Relaxed crystal structures

Ni2TaAl (Fm-3m), relaxed in r2SCAN+rVV10:
{"group": "Fm-3m", "cell": {"a": 5.92}, "sites": [["Ta", "4a", 0, 0, 0], ["Al", "4b", 0.5, 0.5, 0.5], ["Ni", "8c", 0.25, 0.25, 0.25]]}

LiNi2Al (Fm-3m), relaxed in r2SCAN+rVV10:
{"group": "Fm-3m", "cell": {"a": 5.612}, "sites": [["Li", "4a", 0, 0, 0], ["Al", "4b", 0.5, 0.5, 0.5], ["Ni", "8c", 0.25, 0.25, 0.25]]}

LiNiAl2 (Fm-3m), relaxed in r2SCAN+rVV10:
{"group": "Fm-3m", "cell": {"a": 5.826}, "sites": [["Ni", "4a", 0, 0, 0], ["Li", "4b", 0.5, 0.5, 0.5], ["Al", "8c", 0.25, 0.25, 0.25]]}

NiCuAl2 (Fm-3m), relaxed in r2SCAN+rVV10:
{"group": "Fm-3m", "cell": {"a": 5.796}, "sites": [["Ni", "4a", 0, 0, 0], ["Cu", "4b", 0.5, 0.5, 0.5], ["Al", "8c", 0.25, 0.25, 0.25]]}

LiNiGa2 (Fm-3m), relaxed in r2SCAN+rVV10:
{"group": "Fm-3m", "cell": {"a": 5.818}, "sites": [["Ni", "4a", 0, 0, 0], ["Li", "4b", 0.5, 0.5, 0.5], ["Ga", "8c", 0.25, 0.25, 0.25]]}

NiCuBe2 (Fm-3m), relaxed in r2SCAN+rVV10:
{"group": "Fm-3m", "cell": {"a": 5.253}, "sites": [["Ni", "4a", 0, 0, 0], ["Cu", "4b", 0.5, 0.5, 0.5], ["Be", "8c", 0.25, 0.25, 0.25]]}

LiNiBeSi (F-43m), relaxed in r2SCAN+rVV10:
{"group": "F-43m", "cell": {"a": 5.435}, "sites": [["Ni", "4a", 0, 0, 0], ["Li", "4b", 0.5, 0.5, 0.5], ["Si", "4c", 0.25, 0.25, 0.25], ["Be", "4d", 0.75, 0.75, 0.75]]}

CoNiBe2 (Fm-3m), relaxed in r2SCAN+rVV10:
{"group": "Fm-3m", "cell": {"a": 5.138}, "sites": [["Ni", "4a", 0, 0, 0], ["Co", "4b", 0.5, 0.5, 0.5], ["Be", "8c", 0.25, 0.25, 0.25]]}

CoNi3Be4 (Im-3m), relaxed in r2SCAN+rVV10:
{"group": "Im-3m", "cell": {"a": 5.149}, "sites": [["Co", "2a", 0, 0, 0], ["Ni", "6b", 0, 0.5, 0.5], ["Be", "8c", 0.25, 0.25, 0.25]]}

CoNi2Be3 (P-3m1), relaxed in r2SCAN+rVV10:
{"group": "P-3m1", "cell": {"a": 3.639, "c": 4.452}, "sites": [["Co", "1a", 0, 0, 0], ["Be", "1b", 0, 0, 0.5], ["Ni", "2d", "1/3", "2/3", 0.3358], ["Be", "2d", "1/3", "2/3", 0.8386]]}

CoNiBe2 (P4/mmm), relaxed in r2SCAN+rVV10:
{"group": "P4/mmm", "cell": {"a": 3.62, "c": 2.592}, "sites": [["Co", "1a", 0, 0, 0], ["Ni", "1c", 0.5, 0.5, 0], ["Be", "2e", 0, 0.5, 0.5]]}

CoNiBe2 (P4/mmm), relaxed in r2SCAN+rVV10:
{"group": "P4/mmm", "cell": {"a": 2.578, "c": 5.118}, "sites": [["Co", "1a", 0, 0, 0], ["Ni", "1b", 0, 0, 0.5], ["Be", "2h", 0.5, 0.5, 0.2401]]}
